Relaxed structures: amorphous Al40.5Y36Si12.5La11 oxide

A learned potential made each cell by melting and quenching, and set its density. DFT then relaxed only the atoms.

A cell of the glass (Al12La3O47Si4Y11), relaxed in r2SCAN:
77
Lattice="10.0849 0 0 0 10.0849 0 0 0 10.0849" pbc="T T T"
Si 4.071 1.6 0.013
O 9.104 3.884 0.138
O 5.643 7.436 0.156
O 4.252 10.069 0.27
O 2.587 1.955 0.602
Y 6.369 9.566 0.672
Si 5.643 5.961 0.804
O 5.177 2.38 0.953
O 9.674 6.399 1.072
Al 8.942 7.997 1.086
Al 9.635 0.773 1.19
O 6.921 5.06 1.225
Al 1.327 6.014 1.298
O 7.882 1.069 1.513
O 2.455 7.334 1.667
O 10.052 9.244 1.689
O 0.401 2.047 2.075
O 7.516 8.203 2.135
Y 8.85 4.476 2.235
O 4.867 5.962 2.239
Al 2.145 1.931 2.314
O 0.921 4.872 2.595
Y 5.112 3.78 2.806
Al 3.676 7.055 2.901
Si 7.27 1.391 2.996
O 3.02 3.289 2.978
O 2.69 0.429 3.051
O 5.781 0.7 3.075
O 7.239 2.996 3.207
O 4.612 8.42 3.508
Al 4.254 0.062 3.775
Al 1.994 4.455 3.953
O 8.178 0.589 4.052
O 2.991 5.928 4.059
Y 1.172 9.213 4.154
La 7.089 8.182 4.317
O 8.197 5.669 4.443
O 9.682 7.747 4.363
O 5.085 4.071 5.002
Si 9.449 6.415 5.242
O 1.917 3.247 5.311
O 0.57 5.327 5.287
O 4.058 0.68 5.426
Al 8.891 1.13 5.563
O 2.745 8.359 5.598
O 0.362 0.343 5.675
O 9.012 2.892 5.723
Y 7.03 4.34 5.95
Y 3.789 6.352 6.047
O 5.953 6.704 5.979
Al 0.447 3.729 6.128
Y 3.964 2.743 6.414
O 7.922 0.09 6.635
O 9.034 6.9 6.75
Al 3.592 9.534 6.656
O 6.278 2.4 6.936
O 3.365 4.621 7.35
O 5.312 9.319 7.274
Al 6.44 0.658 7.422
O 0.367 4.056 7.816
La 10.044 9.345 7.917
Y 6.422 7.306 8.045
O 2.443 9.784 7.961
O 7.306 5.194 8.078
O 3.854 6.98 8.288
O 4.134 2.121 8.583
Y 9.511 5.853 8.805
Al 3.4 5.341 8.916
O 0.899 7.588 9.035
O 6.79 0.803 9.118
La 6.828 3.176 9.411
O 8.192 8.135 9.5
O 9.975 0.996 9.56
Y 0.867 2.948 9.613
Y 2.86 8.433 9.598
O 4.844 4.969 9.865
O 1.96 5.117 9.969

A cell of the glass (Al13La4O50Si4Y11), relaxed in r2SCAN:
82
Lattice="10.3082 0 0 0 10.3082 0 0 0 10.3082" pbc="T T T"
O 3.857 0.528 0.177
Y 6.963 0.902 0.341
O 8.426 2.669 0.601
O 1.161 6.501 0.622
Si 0.132 5.24 0.768
O 8.877 5.679 0.837
Y 7.002 4.445 0.943
Y 8.138 7.909 1.223
O 1.565 9.951 1.176
O 5.763 2.53 1.272
O 8.525 10.057 1.33
O 5.955 9.506 1.54
Al 2.907 0.687 1.653
O 2.45 2.382 1.658
O 4.131 4.86 1.707
La 10.146 1.071 1.872
O 3.851 7.52 1.905
O 0.581 4.482 2.122
O 6.311 6.383 2.066
Si 4.712 6.235 2.402
O 9.776 7.241 2.927
Y 1.894 8.3 2.946
Al 6.054 2.506 3.025
O 6.952 3.977 3.116
O 3.003 0.035 3.25
Y 2.802 3.902 3.225
Al 6.387 9.64 3.245
Al 0.119 5.678 3.403
O 7.017 1.051 3.576
O 7.563 8.38 3.567
O 0.186 9.662 3.614
O 4.504 2.27 3.762
O 4.626 5.948 4.039
O 1.733 5.962 3.973
Al 9.195 8.605 4.271
O 9.41 4.705 4.387
La 7.293 5.812 4.445
Al 4.078 0.706 4.463
O 5.194 9.616 4.555
O 2.315 8.481 5.206
Al 7.659 1.086 5.299
O 0.924 2.349 5.423
Y 1.043 0.013 5.524
O 3.177 3.892 5.539
O 8.727 10.03 5.493
Al 9.891 3.507 5.609
O 9.661 7.559 5.629
O 8.382 2.62 5.726
Al 4.328 5.196 5.689
O 3.111 0.95 5.887
O 5.961 4.676 5.992
Y 1.385 6.612 6.147
Y 4.38 8.375 6.299
O 6.279 1.201 6.39
Al 2.474 2.54 6.417
O 3.542 6.405 6.646
O 0.286 4.663 6.726
O 6.213 7.269 7.142
Y 6.823 3.276 7.364
O 0.643 9.729 7.51
La 8.846 8.708 7.694
Al 5.787 0.511 7.923
O 8.304 6.193 8.141
O 4.524 9.611 8.083
O 2.57 2.343 8.168
Al 9.764 5.143 8.189
O 8.768 3.557 8.275
O 0.612 6.623 8.321
Si 6.699 6.439 8.472
O 7.219 10.18 8.727
O 5.671 2.046 8.836
O 6.11 4.969 8.986
Y 1.855 0.225 9.099
O 2.384 8.291 9.459
Al 9.591 2.817 9.599
Si 0.967 7.53 9.644
O 0.29 4.331 9.737
O 0.23 1.428 9.827
O 6.552 7.46 9.762
O 9.891 8.328 9.925
La 3.881 3.031 10.013
Y 4.571 8.649 10.269

A cell of the glass (Al13La3O50Si4Y12), relaxed in r2SCAN:
82
Lattice="10.2904 0 0 0 10.2904 0 0 0 10.2904" pbc="T T T"
Al 2.138 4.702 0.242
O 9.23 0.823 0.308
O 7.73 3.219 0.333
Y 9.266 5.043 0.28
O 3.482 5.899 0.326
O 5.453 1.223 0.371
O 6.509 5.997 0.443
O 2.172 0.309 0.473
O 8.926 7.437 0.657
O 6.376 9.209 1.112
Y 3.438 1.875 1.448
La 2.583 8.361 1.401
O 1.003 4.091 1.524
Si 5.922 0.332 1.693
Y 0.219 1.066 2.032
O 5.131 3.552 1.992
Y 6.745 7.326 2.087
Al 9.857 7.711 2.098
O 0.363 9.231 2.057
O 8.603 5.061 2.417
O 0.931 6.657 2.378
O 4.571 0.229 2.61
O 6.979 0.97 2.722
Y 7.377 3.164 2.711
O 4.344 7.264 2.723
O 2.107 1.472 3.066
Al 0.811 5.007 3.096
Y 4.408 5.034 3.402
O 8.672 7.63 3.404
O 9.319 2.251 3.457
O 2.344 4.711 3.947
O 6.556 5.722 3.867
Al 8.419 5.918 4.024
O 2.799 9.002 4.056
Si 4.093 8.015 4.184
Al 2.302 0.422 4.436
O 10.021 5.254 4.549
O 5.57 8.549 4.593
Y 5.776 0.508 4.719
O 6.143 2.723 4.729
O 0.586 0.293 4.964
Al 9.629 1.601 5.046
O 3.803 6.82 5.226
O 3.604 1.009 5.474
La 9.984 8.224 5.469
O 8.116 0.773 5.553
O 4.602 4.561 5.701
O 8.18 6.629 5.747
Si 5.756 3.47 6.112
Y 2.426 5.114 6.114
Y 6.002 6.503 6.06
O 9.967 2.794 6.278
O 6.973 4.365 6.658
Y 9.118 4.877 6.876
O 0.565 6.481 6.887
O 6.229 9.999 6.86
Si 7.791 0.122 7.015
Al 3.515 1.761 7.08
O 2.23 3.009 7.184
O 8.933 9.261 7.203
O 5.111 2.552 7.3
Al 0.623 2.391 7.722
O 2.923 6.414 7.927
O 3.476 0.443 8.236
O 0.7 0.762 8.279
O 5.554 6.31 8.319
O 7.819 1.048 8.373
Al 1.311 6.863 8.443
O 8.395 5.817 8.693
O 9.801 3.239 8.865
O 7.181 8.468 9.001
Y 5.493 9.903 9.041
Al 2 10.192 9.044
O 1.173 8.51 9.106
Al 4.068 6.791 9.179
Al 7.047 6.767 9.225
Y 9.216 9.224 9.501
Al 8.631 2.091 9.578
O 0.932 5.627 9.615
O 4.03 8.44 9.722
La 5.458 3.928 9.94
O 3.163 3.33 10.112

A cell of the glass (Al13La4O50Si4Y11), relaxed in r2SCAN:
82
Lattice="10.3082 0 0 0 10.3082 0 0 0 10.3082" pbc="T T T"
O 6.592 8.412 0.257
O 2.358 4.476 0.363
La 2.505 1.982 0.47
O 4.031 8.803 0.732
O 1.557 7.505 0.797
Y 6.313 2.62 0.899
O 4.662 0.815 1.047
O 0.018 1.457 1.009
O 5.013 4.535 1.408
O 8.265 3.667 1.528
Y 5.298 6.952 1.479
Y 7.989 9.31 1.702
Al 8.559 5.504 1.835
O 0.047 5.187 1.933
Al 9.118 2.224 2.059
O 7.772 1.132 2.329
Al 4.149 9.953 2.382
O 8.763 7.344 2.558
O 2.095 2.835 2.676
O 7.022 5.603 2.877
Al 0.833 4.036 3.032
O 5.587 8.944 2.958
O 2.496 9.593 3.001
O 3.88 6.636 3.153
La 1.463 7.467 3.218
O 6.195 3.153 3.547
O 4.262 1.014 3.617
O 9.949 2.782 3.593
La 3.856 4.179 3.621
Si 6.85 4.524 4.092
O 1.562 5.134 4.181
O 8.435 9.449 4.292
La 6.373 0.835 4.354
Al 8.535 7.654 4.355
Y 2.27 1.115 4.486
Y 4.732 7.695 4.903
O 8.189 4.373 4.98
O 10.069 7.184 5.059
Al 9.257 3.017 5.227
O 5.734 5.058 5.232
O 7.136 7.232 5.345
O 3.057 2.95 5.387
O 0.574 0.005 5.639
O 2.515 7.602 5.711
Al 9.144 10.215 5.735
O 8.411 1.572 5.771
O 5.279 9.546 5.858
Y 0.985 5.819 6.24
O 0.131 3.512 6.405
Al 6.599 6.044 6.482
O 3.104 0.399 6.784
O 5.482 1.583 6.925
Si 4.688 0.128 7.057
O 5.102 6.804 7.123
Y 1.568 9.006 7.119
O 8.449 9.602 7.263
Y 3.596 2.98 7.42
O 2.935 5.314 7.664
O 7.68 5.763 7.852
Y 7.471 1.315 8.114
Al 0.221 2.869 8.052
O 0.214 7.209 8.106
Si 3.885 6.55 8.182
O 5.011 9.856 8.513
O 9.668 1.434 8.591
O 1.833 2.59 8.564
O 2.976 7.853 8.579
Y 8.498 7.973 8.69
O 9.796 4.315 8.837
Si 8.226 4.764 9.069
O 7.308 3.45 9.152
O 4.447 3.031 9.55
O 4.56 6.107 9.619
O 1.605 10.044 9.613
Al 10.248 0.374 9.914
O 6.877 0.729 10.048
Y 0.776 5.787 10.124
Al 2.512 8.602 10.166
O 9.281 9.276 10.236
Al 5.471 9.859 10.205
Al 4.043 4.56 10.28
O 8.417 5.883 10.306

A cell of the glass (Al13La3O50Si4Y12), relaxed in r2SCAN:
82
Lattice="10.2904 0 0 0 10.2904 0 0 0 10.2904" pbc="T T T"
O 4.76 4.422 0.021
Y 5.085 7.175 0.054
Y 0.49 1.167 0.277
Si 7.352 1.744 0.516
La 4.102 0.644 0.706
O 2.2 2.61 0.704
O 7.947 3.256 0.781
O 10.108 4.625 1.238
Y 1.603 8.069 1.194
O 10.095 9.455 1.252
O 2.449 5.188 1.36
O 7.576 7.549 1.537
O 3.634 8.825 1.714
O 7.206 0.832 1.818
Al 1.349 3.767 1.814
Y 4.398 4.437 2.122
O 5.205 6.555 2.234
O 0.078 2.283 2.256
O 4.396 2.282 2.507
Y 8.676 3.87 2.927
Al 6.97 6.509 2.903
La 8.437 9.439 3.035
O 0.923 7.496 3.134
O 6.604 4.751 3.383
O 8.907 6.018 3.509
O 1.876 3.589 3.559
Y 4.602 8.326 3.629
Al 3.851 1.497 3.945
Al 0.731 2.007 3.895
O 2.187 0.909 4.002
O 6.761 7.772 4.136
O 4.989 0.147 4.183
Si 10.239 6.722 4.17
O 9.966 0.584 4.464
O 9.65 3.013 4.772
O 7.001 2.333 5.019
O 9.695 8.033 5.026
Al 2.173 4.507 5.057
O 0.771 5.632 5.084
O 3.051 8.182 5.062
Y 1.354 9.434 5.201
Al 8.619 1.512 5.322
O 7.596 10.22 5.312
O 4.261 2.385 5.437
O 3.784 5.234 5.373
Al 6.018 0.848 5.47
Y 5.861 4.15 5.46
Y 7.702 7.969 6.205
O 1.843 3.244 6.297
O 7.36 5.679 6.451
Al 3.149 2.081 6.836
Y 3.608 7.03 6.845
O 5.467 8.157 6.915
O 2.301 0.499 6.966
O 8.915 1.857 7.028
Y 10.117 3.796 7.027
O 5.416 0.723 7.115
O 1.603 8.195 7.47
O 9.352 7.298 7.69
O 1.183 5.553 7.828
O 6.12 4.113 7.863
Si 7.216 5.339 8.048
O 7.61 9.511 8.003
Al 5.794 9.558 7.972
Si 0.58 7.023 8.136
Al 8.721 0.589 8.163
Al 1.645 9.823 8.27
O 3.674 2.829 8.363
O 10.255 10.156 8.527
O 8.591 4.696 8.65
O 3.525 6.541 9.009
O 6.8 6.553 9.02
Al 5.216 3.259 9.087
O 0.24 3.1 9.19
Y 2.508 4.537 9.512
O 5.306 9.261 9.625
O 8.475 1.082 9.837
O 0.551 7.256 9.751
La 8.613 8.23 9.892
O 2.176 10.042 9.92
O 5.969 1.921 9.953
Al 9.308 3.987 10.104

A cell of the glass (Al13La4O50Si4Y11), relaxed in r2SCAN:
82
Lattice="10.3082 0 0 0 10.3082 0 0 0 10.3082" pbc="T T T"
Y 4.674 2.413 0.214
O 4.759 4.842 0.229
O 5.645 0.396 0.297
Y 1.499 1.567 0.337
O 8.047 6.559 0.383
Al 9.389 9.579 0.374
La 0.198 5.461 0.531
Al 4.47 9.412 0.562
O 8.553 0.928 0.916
O 2.867 9.739 1.212
Al 8.217 2.681 1.348
O 10.001 3.108 1.404
O 3.039 2.517 1.692
O 7.673 4.431 1.671
O 5.038 8.121 1.677
La 3.878 5.916 1.933
Al 8.415 7.264 1.958
O 9.007 8.89 1.97
O 1.759 5.153 2.301
O 0.882 0.697 2.583
O 9.717 6.336 2.812
Al 2.079 9.714 2.795
O 7.158 2.315 2.962
Y 1.097 2.952 3.115
O 7.075 7.221 3.087
Si 5.822 8.244 3.13
Al 6.943 4.084 3.207
O 1.788 7.993 3.379
O 6.167 9.787 3.393
La 8.699 0.304 3.479
O 5.272 4.577 3.473
Al 1.243 6.288 3.56
La 5.06 1.327 4.2
O 3.087 10.201 4.231
O 4.853 7.605 4.297
Al 9.195 5.705 4.419
O 7.881 4.61 4.635
O 0.475 4.93 4.609
O 9.785 2.027 4.712
O 2.728 5.969 4.768
O 2.178 2.849 5.018
O 0.021 9.623 5.328
Y 5.105 5.613 5.388
O 9.272 7.13 5.352
Y 2.951 8.264 5.395
O 7.143 0.887 5.46
Al 2.017 4.529 5.631
Y 1.2 1.136 5.958
O 6.051 3.47 6.085
Y 8.233 2.664 6.172
Si 9.632 8.448 6.186
O 3.709 4.233 6.5
O 4.306 1.544 6.683
O 8.174 8.921 6.797
Si 4.779 3.061 6.993
Al 7.029 10.249 6.951
O 3.982 6.943 7.098
O 2.508 9.751 7.108
O 1.321 4.894 7.231
O 10.283 2.568 7.329
O 5.432 9.492 7.261
O 0.193 7.998 7.478
Al 3.921 0.178 7.904
O 7.381 1.233 8.068
Si 0.346 3.926 8.138
Al 5.123 7.888 8.068
O 6.394 6.718 8.39
O 4.949 3.473 8.526
O 9.31 4.727 8.654
Y 3.247 5.151 8.657
Y 8.514 7.558 8.73
Y 1.656 8.529 9.149
O 3.316 1.187 9.245
O 4.105 8.763 9.252
O 1.385 3.662 9.401
O 7.952 9.418 9.596
O 0.466 10.26 9.79
Al 7.284 0.81 9.852
Y 6.868 4.891 9.888
O 2.319 6.475 10.014
O 10.179 7.827 10.197
O 7.003 2.657 10.289
